Relaxed structures: P-4m2 Si3Ge(110) [diamond structure (100)] on P63mc MgTe(11-20)

2 cells of Si3Ge(110) on 1 of MgTe(11-20), with [1-11] along [0001]; the film is strained by +1.7% and −4.1% in the plane and +1.1% along its normal. The learned potential PET-MAD placed the film on the substrate, for up to three pairs of terminations. DFT then relaxed up to 6 Å on each side of the interface, with the rest of the substrate held and the rest of the film rigid, and the same atoms of each slab alone.

The interface (Ge18H8Mg16Si54Te16), relaxed in r2SCAN+rVV10:
112
Lattice="7.4361 0 0 0 7.8884 0 0 0 57.6" pbc="T T F"
Te 4.574 1.471 7.26
Te 0.86 6.427 7.263
Mg 7.114 0.871 7.981
Mg 3.399 7.025 7.983
Mg 3.771 2.609 9.645
Mg 0.056 5.284 9.643
Te 0.951 2.617 9.717
Te 4.671 5.275 9.714
Mg 0.02 1.315 11.993
Te 4.665 1.315 11.993
Te 0.947 6.574 11.993
Mg 3.738 6.574 11.993
Te 0.947 2.63 14.27
Mg 3.738 2.63 14.27
Mg 0.02 5.259 14.27
Te 4.665 5.259 14.27
Mg 0.02 1.315 16.547
Te 4.665 1.315 16.547
Te 0.947 6.574 16.547
Mg 3.738 6.574 16.547
Mg 3.754 2.636 18.84
Te 0.961 2.66 18.793
Te 4.69 5.261 18.791
Mg 0.047 5.291 18.862
Mg 0.011 1.34 21.042
Mg 3.749 6.644 21
Te 4.652 1.373 21.156
Te 0.961 6.607 21.156
Te 4.952 5.287 23.154
Te 1.061 2.686 23.282
Mg 4.165 2.535 23.715
Mg 0.414 5.606 23.767
Si 2.963 5.811 24.702
Si 6.598 1.797 24.831
Ge 7.193 7.508 25.891
Ge 3.338 3.802 26.1
Si 3.441 7.282 26.383
Si 6.999 3.345 26.497
Si 5.415 7.662 27.507
Si 1.486 7.758 27.534
Si 1.535 3.757 27.619
Si 5.128 3.919 27.661
Ge 5.257 1.785 28.888
Ge 1.492 5.769 28.941
Si 1.548 1.782 28.965
Si 5.27 5.813 29.024
Si 3.397 1.796 30.379
Si 7.118 1.857 30.363
Si 3.379 5.819 30.378
Si 7.105 5.754 30.43
Ge 3.394 3.805 31.722
Si 7.111 3.806 31.746
Ge 7.112 7.749 31.722
Si 3.393 7.75 31.746
Si 1.52 3.77 33.158
Si 5.269 3.842 33.159
Si 5.238 7.714 33.158
Si 1.551 7.787 33.159
Si 1.534 1.834 34.51
Ge 5.253 1.833 34.487
Ge 1.535 5.777 34.487
Si 5.252 5.778 34.51
Si 3.379 1.798 35.922
Si 7.128 1.87 35.923
Si 7.097 5.742 35.922
Si 3.41 5.814 35.923
Ge 3.394 3.805 37.251
Si 7.111 3.806 37.275
Ge 7.112 7.749 37.251
Si 3.393 7.75 37.275
Si 1.52 3.77 38.687
Si 5.269 3.842 38.688
Si 5.238 7.714 38.687
Si 1.551 7.787 38.688
Si 1.534 1.834 40.039
Ge 5.253 1.833 40.015
Ge 1.535 5.777 40.015
Si 5.252 5.778 40.039
Si 3.379 1.798 41.451
Si 7.128 1.87 41.452
Si 7.097 5.742 41.451
Si 3.41 5.814 41.452
Ge 3.394 3.805 42.78
Si 7.111 3.806 42.803
Ge 7.112 7.749 42.78
Si 3.393 7.75 42.803
Si 1.514 3.79 44.219
Si 5.272 3.828 44.214
Si 5.232 7.734 44.219
Si 1.554 7.772 44.214
Si 1.533 1.831 45.544
Si 5.251 5.776 45.544
Ge 5.252 1.843 45.563
Ge 1.534 5.788 45.563
Si 3.358 1.84 46.981
Si 7.145 1.84 46.982
Si 3.427 5.784 46.982
Si 7.076 5.784 46.981
Ge 3.302 3.812 48.332
Si 7.145 3.813 48.264
Si 3.427 7.757 48.264
Ge 7.02 7.756 48.332
H 5.984 3.778 49.173
H 2.266 7.722 49.173
H 4.454 3.775 49.321
H 0.736 7.719 49.321
Si 1.456 3.859 49.739
Si 5.174 7.803 49.739
H 5.179 1.146 50.576
H 1.461 2.666 50.63
H 1.461 5.09 50.576
H 5.179 6.61 50.63

The strained slab of P-4m2 Si3Ge(110) [diamond structure (100)] alone (Ge18H8Si54), relaxed in r2SCAN+rVV10:
80
Lattice="7.4361 0 0 0 7.8884 0 0 0 40.32" pbc="T T F"
Si 5.983 2.085 7.412
Si 4.605 6.02 7.462
Ge 7.107 0.491 8.737
Ge 3.468 4.377 8.714
Si 7.156 3.369 8.893
Si 3.412 7.353 8.874
Si 1.617 3.867 10.155
Si 5.307 3.935 10.196
Si 5.276 7.822 10.194
Si 1.54 7.882 10.157
Si 1.671 1.928 11.547
Ge 1.464 5.87 11.517
Ge 5.245 1.934 11.55
Si 5.326 5.879 11.568
Si 7.183 1.956 12.927
Si 3.415 5.9 12.924
Si 3.435 1.898 13.041
Si 7.109 5.842 13.038
Ge 3.428 3.899 14.318
Si 7.145 3.9 14.342
Si 3.427 7.844 14.342
Ge 7.146 7.843 14.318
Si 1.553 3.864 15.754
Si 5.303 3.936 15.755
Si 5.271 7.808 15.754
Si 1.584 7.881 15.755
Si 1.568 1.928 17.106
Ge 5.287 1.927 17.082
Ge 1.569 5.871 17.082
Si 5.286 5.872 17.106
Si 3.412 1.892 18.518
Si 7.162 1.964 18.519
Si 7.13 5.836 18.518
Si 3.443 5.909 18.519
Ge 3.428 3.899 19.847
Ge 7.146 7.843 19.847
Si 7.145 3.9 19.871
Si 3.427 7.844 19.871
Si 1.553 3.864 21.283
Si 5.303 3.936 21.284
Si 5.271 7.808 21.283
Si 1.584 7.881 21.284
Si 1.568 1.928 22.635
Ge 5.287 1.927 22.611
Ge 1.569 5.871 22.611
Si 5.286 5.872 22.635
Si 3.412 1.892 24.047
Si 7.162 1.964 24.048
Si 7.13 5.836 24.047
Si 3.443 5.909 24.048
Ge 3.428 3.899 25.376
Si 7.145 3.9 25.399
Si 3.427 7.844 25.399
Ge 7.146 7.843 25.376
Si 1.548 3.884 26.815
Si 5.306 3.922 26.81
Si 5.266 7.828 26.815
Si 1.588 7.866 26.81
Si 1.566 1.925 28.14
Si 5.284 5.87 28.14
Ge 5.286 1.937 28.159
Ge 1.568 5.882 28.159
Si 3.392 1.934 29.577
Si 7.178 1.934 29.578
Si 3.46 5.878 29.578
Si 7.11 5.878 29.577
Ge 3.335 3.906 30.928
Si 7.178 3.907 30.86
Si 3.46 7.851 30.86
Ge 7.053 7.85 30.928
H 6.017 3.872 31.768
H 2.299 7.816 31.768
H 4.488 3.869 31.917
H 0.77 7.813 31.917
Si 5.208 0.009 32.334
Si 1.49 3.953 32.334
H 5.212 1.24 33.172
H 1.494 2.76 33.225
H 1.494 5.184 33.172
H 5.213 6.704 33.225
